Relaxed surfaces of Ba8Zn9Al2Si35 (R3)

Miller indices refer to the conventional cell with roughly a = 14.8 Å, c = 18.2 Å. A slab's termination, or an adsorbate's site, needn't be the most stable one. Unless it was free, the lattice is the bulk crystal's, which may come from another functional.

A (0001) slab (4 Al, 16 Ba, 70 Si and 18 Zn atoms), relaxed in r2SCAN with the first 45 atoms held:
108
Lattice="14.841 0 0 -7.4205 12.8527 0 0 0 28.6438" pbc="T T F"
Si 12.135 1.542 12.372
Si 2.688 1.572 12.372
Si -0.867 3.106 12.399
Si 7.438 9.739 12.372
Si 5.164 10.549 12.399
Si -4.297 12.051 12.399
Zn -1.855 5.346 12.795
Ba 1.938 5.285 12.813
Ba -3.813 8.532 12.813
Zn 3.719 8.573 12.795
Zn -1.863 11.787 12.795
Ba 1.875 11.889 12.813
Si 6.593 1.137 13.19
Zn 4.671 2.662 13.21
Zn 10.201 2.714 13.21
Si 10.559 5.141 13.19
Si 5.109 6.574 13.19
Zn 7.39 7.477 13.21
Si 0.87 2.176 13.794
Si -5.971 11.012 13.794
Si 5.101 12.518 13.794
Al 0 8.568 13.97
Ba 7.421 4.284 14.274
Al 0 0 14.673
Si -0.877 6.375 14.817
Si 2.338 8.905 14.817
Si -1.461 10.425 14.817
Si 7.439 1.13 15.447
Si 4.68 5.845 15.447
Si 10.143 5.877 15.447
Si 9.676 1.976 15.508
Si 4.293 3.485 15.508
Si 8.292 7.392 15.508
Zn 11.133 -0.001 15.847
Zn 1.853 3.212 15.847
Zn -5.565 9.642 15.847
Ba 3.692 0.009 15.879
Ba 12.987 3.193 15.879
Ba 5.582 9.651 15.879
Si 0.874 5.481 16.21
Si -2.722 6.96 16.225
Si 2.754 7.015 16.225
Si -3.111 9.355 16.21
Si 2.237 10.869 16.21
Si -0.032 11.73 16.225
Al 0 0 8.136
Si 2.409 0.329 8.62
Si 13.352 1.922 8.62
Si 6.501 10.602 8.62
Si 2.314 6.283 9.418
Si -3.136 7.707 9.418
Si 0.822 11.715 9.418
Si 0.247 5.436 9.707
Si -2.836 9.921 9.707
Si 2.589 10.348 9.707
Zn 9.36 0.91 10.031
Zn 3.528 4.292 10.031
Zn 9.373 7.651 10.031
Si 11.81 0.823 10.075
Ba 5.443 1.034 10.093
Si 2.228 2.213 10.075
Si -0.019 3.112 10.093
Ba 11.224 4.196 10.093
Ba 5.595 7.622 10.093
Si 8.223 9.816 10.075
Si -4.716 11.313 10.093
Si 4.735 11.28 10.093
Si -1.371 6.795 10.744
Si 2.221 8.268 10.744
Si -0.85 10.642 10.744
Si 7.421 4.284 10.964
Ba 0 0 11.341
Si 0 8.568 11.476
Si 8.238 2.214 11.785
Si 5.219 4.611 11.785
Si 8.805 6.027 11.785
Si 6.044 2.546 16.864
Si 9.614 3.961 16.864
Si 6.604 6.345 16.864
Si 0 0 17.183
Ba 0 8.568 17.281
Si 7.421 4.284 17.767
Si 12.592 0.398 17.883
Si 1.469 1.749 17.883
Si 8.201 10.706 17.883
Si 0.018 5.516 18.472
Si -2.272 6.316 18.518
Si 3.087 7.727 18.518
Si -2.653 10.079 18.472
Si 2.635 10.111 18.472
Si -0.815 11.662 18.518
Zn 5.382 0.927 18.634
Zn 11.348 4.197 18.634
Zn 5.532 7.729 18.634
Ba 9.392 0.909 18.713
Ba 3.512 4.265 18.713
Ba 9.358 7.679 18.713
Zn -0.231 3.173 18.966
Zn 4.788 11.066 18.966
Zn -4.557 11.466 18.966
Si 3.094 0.947 19.379
Si 12.474 2.206 19.379
Si 6.693 9.699 19.379
Si 1.479 6.67 19.957
Si -2.384 8.237 19.957
Si 0.904 10.799 19.957
Ba 0 0 20.427
Al 0 8.568 20.489

A (02-21) slab (4 Al, 16 Ba, 70 Si and 18 Zn atoms), relaxed in r2SCAN with the first 45 atoms held:
108
Lattice="14.841 0 0 -7.4205 12.8744 0 0 0 28.5161" pbc="T T F"
Si 2.754 7.048 12.346
Si -2.722 7.029 12.398
Si 3.123 9.414 12.385
Si -2.319 10.885 12.408
Al 0 11.826 12.385
Si -0.877 5.507 12.481
Ba -5.546 9.751 12.675
Zn 3.712 0.057 12.777
Ba 11.113 0.091 12.778
Zn -1.855 3.257 12.779
Ba 1.938 3.255 12.843
Zn 5.557 9.7 12.765
Si 5.164 2.069 13.12
Si 10.559 3.562 13.104
Si 6.572 7.439 13.142
Si 7.421 1.272 13.204
Si 4.68 5.925 13.191
Si 10.143 5.935 13.161
Si 0.874 6.523 13.788
Si -2.256 8.915 13.801
Si 1.45 10.384 13.829
Si 14.809 0.041 13.96
Ba 7.421 4.299 14.272
Si 0.017 8.619 14.556
Si 5.96 11.153 14.722
Si -0.867 2.139 14.76
Si -5.184 12.615 14.767
Zn 4.671 2.756 15.449
Zn 10.201 2.774 15.399
Si 4.293 5.197 15.436
Si 9.673 6.63 15.435
Si 7.421 7.416 15.372
Si 8.25 1.247 15.45
Ba -1.854 5.45 15.835
Zn 1.853 5.425 15.807
Zn -3.702 8.63 15.796
Ba 3.608 8.634 15.841
Ba -1.839 11.897 15.806
Zn 1.855 11.864 15.804
Si 0.87 3.145 16.1
Si 2.688 1.603 16.197
Si 12.135 1.593 16.225
Al 7.421 9.737 16.191
Si -5.082 10.648 16.155
Si 4.309 12.111 16.195
Si -0.162 8.616 8.193
Si -1.566 6.847 8.614
Si 2.112 8.301 8.681
Si -0.892 10.757 8.667
Si 11.776 0.996 9.294
Si 8.087 9.817 9.287
Si 2.182 2.279 9.459
Zn -4.849 11.2 9.576
Zn 4.581 11.536 9.644
Si 0.101 3.089 9.679
Ba 11.419 4.285 9.89
Zn 9.251 7.81 9.938
Ba 5.373 0.84 9.975
Zn 9.468 0.963 9.953
Zn 3.452 4.257 9.957
Al -0.011 5.502 10.031
Ba 5.394 7.882 9.952
Si 0.858 11.726 9.987
Si 2.326 6.377 10.055
Si -3.154 7.827 10.091
Si 2.653 10.137 10.055
Si -2.708 10.184 10.128
Si 2.212 0.387 10.826
Si 13.425 1.717 10.794
Si 6.646 10.78 10.812
Zn 7.392 4.352 11.041
Ba -0.026 8.649 11.317
Si 0.016 0.001 11.574
Si 8.874 2.553 11.734
Si 5.094 4.015 11.713
Si 8.278 6.518 11.736
Si 6.036 6.098 16.816
Si 6.614 2.272 16.871
Si 9.65 4.695 16.85
Zn 0.004 8.654 16.966
Ba 0.002 0.034 17.238
Si 7.457 4.354 17.652
Si -2.259 8.324 17.814
Si 1.392 6.857 17.858
Si 0.87 10.766 17.852
Si 3.079 0.828 18.513
Ba 9.396 1.057 18.519
Si 12.524 2.235 18.527
Ba 3.503 4.207 18.506
Si 4.77 11.343 18.541
Si -4.721 11.353 18.472
Zn 5.503 0.961 18.597
Al -0.009 3.149 18.574
Zn 11.327 4.354 18.621
Zn 5.474 7.668 18.614
Ba 9.341 7.729 18.609
Si 6.601 9.807 18.595
Si 2.84 10.041 18.916
Si -2.609 10.387 18.864
Si -0.188 5.548 19.001
Si -2.313 6.378 19.205
Si 3.148 7.784 19.18
Si -0.821 11.784 19.201
Si 12.581 0.336 19.984
Si 1.513 1.8 20.017
Si 8.308 10.762 19.954
Si 0.054 0.035 20.316
Ba -0.001 8.651 20.322

A (01-12) slab (4 Al, 16 Ba, 70 Si and 18 Zn atoms), relaxed in r2SCAN with the first 44 atoms held:
108
Lattice="10.5008 0 0 0 14.841 0 0 0 30.6819" pbc="T T F"
Si 1.984 0.87 12.396
Si 8.392 0.874 12.458
Si 3.18 6.593 12.504
Si 7.27 6.572 12.458
Si 5.22 3.123 12.98
Si 10.426 4.293 13.038
Ba 5.113 9.295 13.412
Zn 10.453 1.853 13.472
Zn 5.207 5.557 13.455
Ba 10.45 12.987 13.51
Si 4.033 12.522 13.848
Si 6.446 12.585 13.848
Si 1.157 9.676 13.911
Si 9.255 9.673 13.864
Si 7.123 0.017 14.294
Si 1.882 7.439 14.35
Si 8.577 7.421 14.266
Al 3.251 0 14.372
Si 5.262 1.45 14.719
Si 10.454 6.016 14.713
Zn 2.574 11.133 15.33
Zn 7.83 11.139 15.313
Ba 7.852 3.608 15.352
Ba 2.547 3.692 15.351
Si 10.457 1.427 15.941
Si 5.149 5.96 15.893
Si 3.271 7.389 16.287
Al 7.154 7.421 16.275
Zn 8.484 14.811 16.286
Si 1.829 0 16.38
Si 3.981 9.657 16.773
Si 6.389 9.759 16.771
Si 9.232 12.53 16.791
Si 1.129 12.584 16.772
Zn 5.193 1.855 17.186
Zn 10.463 5.565 17.179
Ba 0.001 9.358 17.229
Ba 5.167 13.002 17.207
Si 10.401 3.139 17.62
Si 5.217 4.309 17.648
Si 3.146 0.83 18.2
Si 7.225 0.872 18.21
Si 8.454 6.543 18.234
Si 2.018 6.553 18.151
Si 5.2 13.3 8.327
Si 10.361 8.88 8.405
Ba 2.572 10.987 8.508
Zn 2.565 3.765 8.861
Si 1.635 7.485 8.94
Si 3.509 14.779 8.943
Al 6.916 0.069 8.975
Zn 8.615 7.327 8.955
Si 6.584 2.482 9.231
Si 9.024 4.972 9.235
Si 4.218 2.157 9.343
Si 0.87 5.304 9.3
Ba 5.36 5.55 10.018
Ba 10.349 2.011 10.064
Zn 5.193 9.306 10.084
Si 10.377 10.534 10.136
Zn 10.481 12.936 10.055
Si 5.284 11.755 10.174
Si 3.092 8.209 10.663
Si 2.108 14.012 10.673
Si 7.251 8.303 10.771
Si 8.425 14 10.762
Si 3.298 2.697 11.535
Si 7.126 2.747 11.555
Zn 1.897 4.705 11.567
Si 8.546 4.684 11.586
Zn 1.857 10.194 11.622
Si 8.532 10.159 11.582
Si 3.35 12.112 11.593
Si 7.18 12.116 11.596
Ba 10.491 7.456 11.658
Ba 5.179 14.829 11.73
Ba 5.243 7.429 18.93
Zn 1.896 2.773 19.004
Si 3.289 10.113 19.031
Si 7.092 10.189 19.022
Si 8.531 12.089 19.041
Ba 10.412 14.821 18.954
Si 8.497 2.697 19.102
Si 3.332 4.744 19.092
Si 7.16 4.715 19.104
Zn 1.903 12.068 19.057
Si 2.033 8.254 19.882
Si 8.351 8.276 19.91
Si 3.094 14.013 19.933
Si 7.277 13.996 19.908
Si 5.174 10.5 20.456
Si 10.434 11.69 20.478
Ba 0.232 5.312 20.551
Zn 10.465 9.29 20.58
Zn 5.144 12.944 20.553
Ba 4.893 1.939 20.69
Si 1.19 2.23 21.337
Si 6.294 5.304 21.308
Si 9.323 2.072 21.351
Si 3.933 5.038 21.404
Si 1.699 0.03 21.621
Al 3.567 7.428 21.685
Si 7.015 7.529 21.686
Si 8.476 14.751 21.829
Zn 7.813 3.7 22.071
Si 10.421 13.437 22.055
Si 5.314 9.006 22.349
Ba 7.719 11.328 22.333

A (11-20) slab (4 Al, 16 Ba, 70 Si and 18 Zn atoms), relaxed in r2SCAN with the first 44 atoms held:
108
Lattice="10.5008 0 0 0.0266 14.8598 0 0 0 30.5565" pbc="T T F"
Si 2.109 8.319 12.502
Si 8.517 8.257 12.498
Si 3.276 14.07 12.5
Si 7.355 14.061 12.458
Si 5.239 10.579 13.078
Si 0.044 11.801 13.055
Ba 5.374 1.843 13.503
Zn 0.048 9.333 13.481
Zn 5.308 13.046 13.483
Ba 10.486 5.66 13.566
Si 1.233 2.295 13.881
Si 9.33 2.342 13.884
Si 6.506 5.203 13.865
Si 4.098 5.202 13.966
Si 7.202 7.446 14.316
Si 1.978 0.037 14.35
Zn 8.605 0.04 14.408
Si 3.37 7.443 14.382
Si 5.28 8.841 14.752
Si 0.1 13.481 14.767
Ba 2.649 11.213 15.236
Zn 2.658 3.744 15.347
Zn 7.913 3.761 15.34
Ba 7.953 11.212 15.321
Si 0.075 8.899 15.921
Si 5.284 13.509 15.937
Si 3.311 0.045 16.327
Si 7.164 0.033 16.343
Si 1.966 7.485 16.308
Zn 8.575 7.5 16.299
Si 6.454 2.279 16.729
Si 1.256 5.222 16.737
Si 4.042 2.279 16.792
Si 9.358 5.202 16.792
Ba 0.038 1.941 17.195
Ba 5.32 5.638 17.21
Zn 5.294 9.316 17.185
Zn 0.038 13.04 17.193
Si 0.047 10.574 17.645
Si 5.351 11.753 17.588
Si 3.23 8.319 18.2
Si 7.32 8.365 18.221
Si 8.482 14.012 18.182
Si 2.047 14.095 18.171
Ba 8.104 4.019 8.348
Si 0.006 1.653 8.393
Zn 7.881 11.135 8.409
Si 7.333 7.371 8.647
Zn 2.717 11.26 8.595
Si 5.296 6.18 8.753
Si 3.325 7.371 8.851
Si 1.697 0.233 8.976
Zn 8.703 0.156 8.962
Si 6.451 9.517 9.196
Si 9.339 12.701 9.232
Si 1.185 12.856 9.247
Si 4.092 9.537 9.332
Zn 5.23 1.889 10.077
Si 5.343 4.29 10.142
Si 0.099 3.183 10.227
Zn 0.056 5.62 10.176
Ba 0.088 9.467 10.184
Ba 5.316 12.994 10.17
Si 3.14 0.875 10.744
Si 8.408 6.607 10.717
Si 7.307 0.942 10.78
Si 2.12 6.665 10.768
Al 7.229 10.199 11.544
Si 8.657 12.233 11.531
Si 8.642 2.791 11.641
Al 3.373 4.693 11.629
Si 7.208 4.7 11.599
Si 3.365 10.153 11.59
Zn 1.998 12.183 11.55
Ba 10.486 0.018 11.739
Si 1.933 2.725 11.652
Ba 5.306 7.478 11.664
Ba 10.482 7.385 18.9
Ba 5.275 0.053 18.958
Zn 1.955 4.693 19.015
Si 7.245 12.142 19.03
Si 3.371 2.718 19.091
Al 7.24 2.809 19.077
Si 8.631 4.816 19.064
Si 1.9 10.104 19.092
Si 8.615 10.193 19.096
Al 3.345 12.127 19.092
Si 8.517 0.807 19.924
Si 7.354 6.669 19.944
Si 2.144 0.848 19.994
Si 3.191 6.654 19.962
Si 5.265 3.118 20.546
Si 10.447 4.402 20.547
Zn 0.028 1.969 20.625
Zn 5.302 5.568 20.621
Ba 5.375 9.397 20.721
Ba 0.023 12.906 20.67
Si 0.95 9.491 21.195
Si 6.562 12.681 21.272
Si 9.162 9.871 21.413
Si 4.186 12.606 21.399
Si 7.04 0.025 21.56
Si 1.706 7.356 21.629
Si 3.644 14.815 21.633
Zn 8.846 7.49 21.766
Ba 2.578 3.789 22.225
Si 5.306 1.443 22.254
Si 0.027 5.91 22.419
